Relaxed surfaces of BaO (Fm-3m)

Miller indices refer to the conventional cell with roughly a = 5.6 Å. A slab's termination, or an adsorbate's site, needn't be the most stable one. Unless it was free, the lattice is the bulk crystal's, which may come from another functional.

A (100) slab (3 Ba and 3 O atoms), relaxed in r2SCAN:
6
Lattice="3.9201 0 0 0 3.9201 0 0 0 21.3439" pbc="T T F"
Ba 0 0 7.936
O 1.96 1.96 8.03
O 0 0 10.672
Ba 1.96 1.96 10.672
O 1.96 1.96 13.314
Ba 0 0 13.408

A (100) slab with F added as an adsorbate (6 Ba, 1 F and 6 O atoms, net moment 0.8 μB), relaxed in r2SCAN with the first 8 atoms held:
13
Lattice="3.9201 3.9201 0 -3.9201 3.9201 0 0 0 21.3439" pbc="T T F"
Ba 0 0 6.686
Ba 0 3.92 6.686
O -1.96 1.96 6.78
O 1.96 1.96 6.78
O 0 0 9.422
Ba -1.96 1.96 9.422
Ba 1.96 1.96 9.422
O 0 3.92 9.422
O -1.892 5.88 11.908
O 1.881 5.88 11.925
Ba -0.001 0.08 12.382
Ba -0.001 3.835 12.393
F 0.053 1.957 14.026

A (100) slab with F added as an adsorbate (6 Ba, 1 F and 6 O atoms, net moment 1 μB), relaxed in r2SCAN with the first 8 atoms held:
13
Lattice="3.9201 3.9201 0 -3.9201 3.9201 0 0 0 21.3439" pbc="T T F"
Ba 0 0 6.686
Ba 0 3.92 6.686
O -1.96 1.96 6.78
O 1.96 1.96 6.78
O 0 0 9.422
Ba -1.96 1.96 9.422
Ba 1.96 1.96 9.422
O 0 3.92 9.422
O -1.961 1.97 11.844
O 1.97 2.154 12.042
Ba -3.871 3.923 12.365
Ba -0.046 3.928 12.351
F -1.946 3.179 13.889
